Relaxed surfaces of GaFe3 (Pm-3m)

Miller indices refer to the conventional cell with roughly a = 3.7 Å. A slab's termination, or an adsorbate's site, needn't be the most stable one. Unless it was free, the lattice is the bulk crystal's, which may come from another functional.

A (111) slab with H added as an adsorbate (45 Fe, 15 Ga and 1 H atoms, net moment 114.2 μB), relaxed in r2SCAN with the first 36 atoms held:
61
Lattice="7.7248 4.4599 0 0 8.9198 0 0 0 22.5497" pbc="T T F"
Ga 0 0 5.543
Ga 2.575 4.46 5.543
Ga 5.15 8.92 5.543
Fe 1.314 2.215 5.878
Fe 3.836 2.215 5.878
Fe 0 4.49 5.878
Fe 5.15 4.49 5.878
Fe 1.261 6.675 5.878
Fe 3.889 6.675 5.878
Fe 6.411 6.675 5.878
Fe 2.575 8.95 5.878
Fe 6.464 11.135 5.878
Fe 1.278 0.738 7.905
Ga 0 2.973 7.942
Fe 2.575 2.984 7.905
Ga 5.15 2.973 7.942
Fe 1.297 5.198 7.905
Fe 3.853 5.198 7.905
Fe 6.447 5.198 7.905
Fe 0 7.444 7.905
Ga 2.575 7.433 7.942
Fe 5.15 7.444 7.905
Fe 3.872 9.658 7.905
Fe 6.428 9.658 7.905
Fe 0 1.487 10.025
Ga 2.575 1.487 10.025
Fe 1.287 3.717 10.025
Fe 3.862 3.717 10.025
Fe 6.437 3.717 10.025
Ga 0 5.947 10.025
Fe 2.575 5.947 10.025
Ga 5.15 5.947 10.025
Fe 1.287 8.177 10.025
Fe 3.862 8.177 10.025
Fe 6.437 8.177 10.025
Fe 5.15 10.406 10.025
Ga 0 0 12.093
Fe 1.281 2.223 12.147
Fe 3.879 2.24 12.137
Fe 0 4.441 12.137
Ga 2.575 4.46 12.101
Fe 5.159 4.458 12.147
Fe 1.285 6.699 12.147
Fe 3.846 6.699 12.137
Fe 6.444 6.683 12.147
Fe 2.566 8.918 12.147
Ga 5.15 8.92 12.101
Fe 6.44 11.159 12.147
Fe 1.265 0.73 14.204
Fe 2.557 2.928 14.154
Fe 1.258 5.241 14.154
Fe 3.91 5.21 14.154
Fe 6.46 5.19 14.204
Fe 5.168 7.388 14.154
Fe 0 7.459 14.204
Fe 3.814 9.67 14.154
Fe 6.467 9.701 14.154
Ga 0 3.003 14.472
Ga 5.125 2.959 14.472
Ga 2.6 7.419 14.472
H 0 0 15.206

A (111) slab with CH3 added as an adsorbate (1 C, 45 Fe, 15 Ga and 3 H atoms, net moment 114.1 μB), relaxed in r2SCAN with the first 36 atoms held:
64
Lattice="7.7248 4.4599 0 0 8.9198 0 0 0 22.5497" pbc="T T F"
Ga 0 0 5.543
Ga 2.575 4.46 5.543
Ga 5.15 8.92 5.543
Fe 1.314 2.215 5.878
Fe 3.836 2.215 5.878
Fe 0 4.49 5.878
Fe 5.15 4.49 5.878
Fe 1.261 6.675 5.878
Fe 3.889 6.675 5.878
Fe 6.411 6.675 5.878
Fe 2.575 8.95 5.878
Fe 6.464 11.135 5.878
Fe 1.278 0.738 7.905
Ga 0 2.973 7.942
Fe 2.575 2.984 7.905
Ga 5.15 2.973 7.942
Fe 1.297 5.198 7.905
Fe 3.853 5.198 7.905
Fe 6.447 5.198 7.905
Fe 0 7.444 7.905
Ga 2.575 7.433 7.942
Fe 5.15 7.444 7.905
Fe 3.872 9.658 7.905
Fe 6.428 9.658 7.905
Fe 0 1.487 10.025
Ga 2.575 1.487 10.025
Fe 1.287 3.717 10.025
Fe 3.862 3.717 10.025
Fe 6.437 3.717 10.025
Ga 0 5.947 10.025
Fe 2.575 5.947 10.025
Ga 5.15 5.947 10.025
Fe 1.287 8.177 10.025
Fe 3.862 8.177 10.025
Fe 6.437 8.177 10.025
Fe 5.15 10.406 10.025
Ga 0 0 12.112
Fe 1.281 2.216 12.147
Fe 3.881 2.241 12.131
Fe 0 4.438 12.131
Ga 2.575 4.46 12.097
Fe 5.165 4.461 12.147
Fe 1.279 6.703 12.148
Fe 3.844 6.701 12.131
Fe 6.444 6.676 12.148
Fe 2.56 8.921 12.147
Ga 5.15 8.92 12.096
Fe 6.446 11.163 12.147
Fe 2.541 2.924 14.143
Fe 3.922 5.199 14.143
Fe 1.262 5.257 14.143
Fe 5.184 7.384 14.142
Fe 3.803 9.659 14.143
Fe 6.463 9.717 14.143
Fe 1.255 0.724 14.243
Fe 6.471 5.184 14.245
Fe 0 7.472 14.245
Ga 5.105 2.948 14.431
Ga 0 3.025 14.43
Ga 2.62 7.407 14.43
C 0.003 0.001 15.913
H 6.85 4.97 16.354
H 0.003 7.906 16.354
H 0.884 9.428 16.351

A (111) slab (45 Fe and 15 Ga atoms, net moment 115 μB), relaxed in r2SCAN with the first 36 atoms held:
60
Lattice="7.7248 4.4599 0 0 8.9198 0 0 0 22.5497" pbc="T T F"
Ga 0 0 5.543
Ga 2.575 4.46 5.543
Ga 5.15 8.92 5.543
Fe 1.314 2.215 5.878
Fe 3.836 2.215 5.878
Fe 0 4.49 5.878
Fe 5.15 4.49 5.878
Fe 1.261 6.675 5.878
Fe 3.889 6.675 5.878
Fe 6.411 6.675 5.878
Fe 2.575 8.95 5.878
Fe 6.464 11.135 5.878
Fe 1.278 0.738 7.905
Ga 0 2.973 7.942
Fe 2.575 2.984 7.905
Ga 5.15 2.973 7.942
Fe 1.297 5.198 7.905
Fe 3.853 5.198 7.905
Fe 6.447 5.198 7.905
Fe 0 7.444 7.905
Ga 2.575 7.433 7.942
Fe 5.15 7.444 7.905
Fe 3.872 9.658 7.905
Fe 6.428 9.658 7.905
Fe 0 1.487 10.025
Ga 2.575 1.487 10.025
Fe 1.287 3.717 10.025
Fe 3.862 3.717 10.025
Fe 6.437 3.717 10.025
Ga 0 5.947 10.025
Fe 2.575 5.947 10.025
Ga 5.15 5.947 10.025
Fe 1.287 8.177 10.025
Fe 3.862 8.177 10.025
Fe 6.437 8.177 10.025
Fe 5.15 10.406 10.025
Ga 0 0 12.105
Fe 1.279 2.235 12.143
Fe 3.872 2.236 12.144
Fe 0 4.448 12.144
Fe 5.15 4.45 12.143
Ga 2.575 4.46 12.105
Fe 1.296 6.695 12.143
Fe 3.852 6.696 12.144
Fe 6.446 6.695 12.143
Fe 2.575 8.91 12.143
Ga 5.15 8.92 12.104
Fe 6.428 11.155 12.143
Fe 1.313 0.758 14.169
Fe 2.574 2.944 14.171
Fe 1.262 5.219 14.171
Fe 3.889 5.217 14.171
Fe 6.413 5.218 14.17
Fe 0 7.405 14.17
Fe 5.151 7.404 14.17
Fe 3.837 9.677 14.17
Fe 6.463 9.679 14.17
Ga 0 2.973 14.503
Ga 5.15 2.973 14.504
Ga 2.575 7.433 14.503
